Relaxed surfaces of La2ZnMnO6 (R-3)

Miller indices refer to the conventional cell with roughly a = 5.5 Å, c = 13.3 Å. A slab's termination, or an adsorbate's site, needn't be the most stable one. Unless it was free, the lattice is the bulk crystal's, which may come from another functional.

A (0001) slab (16 La, 8 Mn, 48 O and 8 Zn atoms), relaxed in r2SCAN:
80
Lattice="5.5469 0 0 0 9.6074 0 0 0 33.3277" pbc="T T F"
Zn 0.068 9.495 8.272
O 1.846 9.215 8.725
O 4.415 8.2 8.802
O 5.145 1.581 8.952
O 1.439 3.707 9.028
La 0.033 6.147 9.037
O 2.352 6.432 9.033
O 4.31 4.179 9.06
La 2.776 1.787 9.153
Mn 2.795 7.974 9.87
Mn 5.534 3.183 9.983
La 2.781 4.82 11.011
O 1.287 7.622 11.033
O 3.174 9.569 10.987
O 1.162 2.111 11.112
O 0.313 4.721 11.106
O 3.92 6.965 11.063
O 4.045 2.701 11.154
La 5.527 0.014 11.293
Zn 5.542 6.421 12.232
Zn 2.771 1.583 12.284
La 5.535 3.243 13.315
O 4.234 5.278 13.345
La 2.772 7.953 13.303
O 1.521 0.411 13.393
O 4.429 1.058 13.392
O 2.398 3.253 13.427
O 1.589 5.863 13.371
O 5.194 8.078 13.381
Mn 2.764 4.804 14.439
Mn 0.008 9.601 14.488
O 0.364 1.517 15.536
O 3.934 3.765 15.518
O 3.122 6.348 15.495
O 4.058 9.157 15.547
La 2.78 1.614 15.56
O 1.287 4.364 15.552
La 5.542 6.395 15.575
O 1.127 8.528 15.553
Zn 0.005 3.203 16.67
Zn 2.769 8.002 16.662
O 2.409 0.081 17.797
O 4.262 2.048 17.785
O 1.646 2.677 17.779
La 2.779 4.81 17.758
O 5.199 4.857 17.838
O 1.487 6.841 17.781
O 4.387 7.44 17.814
La 5.54 9.591 17.771
Mn 2.766 1.604 18.844
Mn 0.01 6.402 18.893
O 3.892 0.54 19.941
O 1.252 1.187 19.94
O 0.375 7.953 19.906
O 3.126 3.128 19.952
La 0.002 3.252 20.03
O 1.185 5.343 19.962
O 4.087 5.928 19.987
La 2.785 7.962 20.017
Zn 0.002 0.015 21.048
Zn 2.778 4.784 21.101
La 2.795 1.583 22.038
O 2.461 6.484 22.227
O 4.275 8.505 22.178
O 1.611 9.094 22.219
O 5.147 1.635 22.347
O 1.487 3.582 22.301
O 4.402 4.24 22.268
La 5.539 6.386 22.32
Mn 2.786 8.023 23.349
Mn 5.525 3.231 23.464
La 5.543 9.419 24.179
O 0.42 4.775 24.299
La 2.739 5.06 24.297
O 4.01 7.028 24.274
O 1.334 7.499 24.305
O 3.174 0.019 24.379
O 3.903 3.007 24.531
O 0.923 1.991 24.613
Zn 2.703 1.712 25.059

A (11-23) slab (20 La, 10 Mn, 60 O and 10 Zn atoms), relaxed in r2SCAN with the first 38 atoms held:
100
Lattice="9.6074 0 0 3.2025 10.4394 0 0 0 27.491" pbc="T T F"
Mn 8.006 3.347 11.928
Mn 9.607 8.566 11.928
La 4.804 4.29 12.519
La 6.405 9.509 12.519
O 8.46 1.64 12.622
O 10.062 6.86 12.622
O 4.27 1.567 12.739
O 5.871 6.787 12.739
O 9.528 4.07 12.8
O 11.129 9.29 12.8
Zn 0 0 13.102
Zn 1.601 5.22 13.102
O 1.681 1.149 13.405
O 3.282 6.369 13.405
O 6.938 3.652 13.466
O 8.54 8.872 13.466
O 2.748 3.579 13.583
O 4.35 8.799 13.583
La 6.405 0.93 13.686
La 8.006 6.15 13.686
Mn 3.202 1.873 14.277
Mn 4.804 7.093 14.277
La 9.607 2.816 14.869
La 11.209 8.036 14.869
O 3.657 0.167 14.972
O 5.258 5.386 14.972
O 9.074 0.094 15.088
O 4.724 2.597 15.149
O 10.675 5.313 15.088
O 6.326 7.816 15.149
Zn 6.405 3.746 15.452
Zn 8.006 8.966 15.452
O 2.135 2.179 15.816
O 8.086 4.896 15.755
O 3.736 7.398 15.816
O 9.687 10.115 15.755
O 7.552 2.106 15.932
O 9.153 7.325 15.932
O 4.271 4.339 8.035
O 5.873 9.558 8.035
La 3.257 2.014 8.109
O 7.937 2.404 8.137
La 4.859 7.233 8.109
O 9.538 7.624 8.137
Zn 9.681 2.923 8.458
Zn 11.282 8.143 8.458
O 5.23 1.107 8.73
O 1.584 4.052 8.654
O 6.831 6.326 8.73
O 3.185 9.272 8.654
O 1.188 1.323 8.943
O 2.789 6.542 8.943
La 6.406 3.903 9.002
La 8.007 9.123 9.002
Mn 3.149 4.793 9.517
Mn 4.75 10.012 9.517
La 8.059 0.722 10.014
La 9.66 5.942 10.014
O 3.616 3.07 10.264
O 5.217 8.289 10.264
O 3.057 0.292 10.434
O 4.658 5.512 10.434
O 9.082 3.012 10.45
O 10.684 8.232 10.45
Zn 4.833 1.417 10.74
Zn 6.434 6.637 10.74
O 6.465 2.633 11.033
O 8.066 7.853 11.033
O 2.069 5.122 11.07
O 3.67 10.342 11.07
O 7.608 5.054 11.206
O 9.209 10.274 11.206
La 1.57 2.426 11.386
La 3.172 7.645 11.386
La 3.116 4.691 16.099
La 4.717 9.91 16.099
Mn 8.016 0.393 16.697
Mn 9.617 5.613 16.697
La 4.813 1.277 17.11
La 6.415 6.497 17.11
O 10.032 3.854 17.304
O 11.633 9.073 17.304
O 5.975 3.863 17.414
O 7.576 9.083 17.414
O 9.518 1.216 17.5
O 11.12 6.435 17.5
Zn 1.647 2.255 17.773
Zn 3.248 7.474 17.773
O 3.436 3.207 18.123
O 5.037 8.427 18.123
O 2.696 0.547 18.171
O 6.898 0.817 18.151
O 4.297 5.767 18.171
O 8.5 6.037 18.151
La 7.998 3.035 18.306
La 9.599 8.255 18.306
Mn 4.832 4.149 18.814
Mn 6.433 9.369 18.814
O 6.02 3.697 19.904
O 7.622 8.916 19.904
